Relaxed surfaces of AgCr2F7 (Imma)

Miller indices refer to the conventional cell with roughly a = 7.2 Å, b = 10.1 Å, c = 7.3 Å. A slab's termination, or an adsorbate's site, needn't be the most stable one. Unless it was free, the lattice is the bulk crystal's, which may come from another functional.

A (011) slab (8 Ag, 16 Cr and 56 F atoms), relaxed in r2SCAN with the first 32 atoms held:
80
Lattice="7.2739 0 0 -0.1716 12.4981 0 0 0 26.6371" pbc="T T F"
F 7.071 1.702 11.237
F 1.985 5.552 11.237
F 3.348 7.951 11.237
F 5.536 11.801 11.237
Cr 1.604 1.155 11.468
Cr 5.241 1.155 11.468
Cr 3.38 4.28 11.468
Cr 1.518 7.404 11.468
Cr 5.155 7.404 11.468
Cr 6.931 10.529 11.468
F 3.411 0.609 11.699
F 4.774 3.007 11.699
F 6.962 6.858 11.699
F 1.051 9.256 11.699
F 4.611 5.647 11.984
F 0.888 11.896 11.984
F 5.449 1.037 13.331
F 1.587 1.645 13.306
F 2.95 4.044 13.306
F 1.726 7.286 13.331
F 5.138 7.894 13.306
F 6.501 10.293 13.306
F 0.266 3.983 13.804
F 3.817 10.232 13.804
Ag 3.637 0 14.521
Cr 1.776 3.125 14.521
Ag 5.412 3.125 14.521
Ag -0.086 6.249 14.521
Ag 1.69 9.374 14.521
Cr 5.327 9.374 14.521
F 3.285 2.266 15.237
F 6.837 8.516 15.237
F 2.362 0.034 7.051
F 4.912 3.909 7.243
F 6.258 6.28 7.277
F 3.45 6.272 7.731
F 7.009 0.097 7.77
Ag 4.365 12.359 7.9
Ag 6.423 2.405 8.089
Ag 1.145 5.731 8.13
Cr 5.062 5.378 8.361
Cr 1.164 11.787 8.373
Ag 3.292 8.412 8.582
F 2.641 10.639 8.66
F 6.594 4.526 9.125
F 1.697 0.633 9.608
F 4.947 1.295 9.621
F 5.164 6.933 9.637
F 1.286 7.609 9.619
F 0.11 10.757 9.615
F 3.841 4.492 9.658
F 2.152 2.893 10.952
F 5.695 9.171 10.951
F 5.532 5.142 15.685
F 0.619 2.102 15.754
F 1.847 4.507 15.794
F 4.142 8.645 15.793
F 5.595 10.894 15.756
F 1.639 11.42 15.773
F 2.603 6.791 16.406
F 6.18 3.225 17.425
F 0.255 5.802 17.416
F 2.185 9.34 17.392
F 3.707 11.811 17.353
F 6.275 0.558 17.542
Cr 2.086 5.311 17.494
Cr 3.566 8.025 17.492
Cr 0.326 2.016 17.574
Cr 5.687 5.129 17.613
F 5.1 6.958 17.641
Cr 5.473 11.201 17.573
F 3.822 4.601 17.653
Cr 1.848 11.25 17.68
F 1.597 0.678 17.917
F -0.032 10.741 17.96
F 1.423 3.466 18.142
F 4.755 9.542 18.164
F 2.647 6.774 18.745
F 5.882 5.004 19.38
F 2.202 11.098 19.422

A (011) slab (4 Ag, 8 Cr and 28 F atoms, net moment 2.8 μB), relaxed in r2SCAN with the first 17 atoms held:
40
Lattice="7.1876 0 0 -3.5938 6.3241 0 0 0 25.2897" pbc="T T F"
F 3.594 6.235 10.052
Cr 0 1.648 10.769
Ag -1.797 4.81 10.769
Ag 1.797 4.81 10.769
F 0 3.384 11.485
F 1.379 1.081 11.984
F 5.808 1.081 11.984
F 3.594 3.747 11.958
F 3.594 0.429 13.306
F -2.214 5.307 13.591
F 2.214 5.307 13.591
Cr 1.797 0.824 13.822
Cr 5.391 0.824 13.822
Cr 3.594 3.986 13.822
F 2.214 2.665 14.053
F 4.973 2.665 14.053
F 0 1.219 14.338
F 0 2.011 6.874
F 2.269 0.555 7.156
F 4.918 0.555 7.156
F -1.346 4.29 7.482
F 1.346 4.29 7.482
Cr 1.762 2.385 7.571
Cr 5.426 2.385 7.571
Cr 0 5.607 7.584
F 3.594 2.856 7.92
F 0 5.77 9.377
F 1.343 2.237 9.534
F 5.845 2.237 9.534
F 2.201 0.597 15.632
F 4.987 0.597 15.632
F 3.594 4.13 15.728
F 0 4.679 15.738
Cr 0 6.152 16.806
Ag 1.841 3.233 16.934
Ag 5.347 3.233 16.934
F 3.594 1.564 17.52
F 0 2.505 17.591
F -1.31 5.424 17.787
F 1.31 5.424 17.787
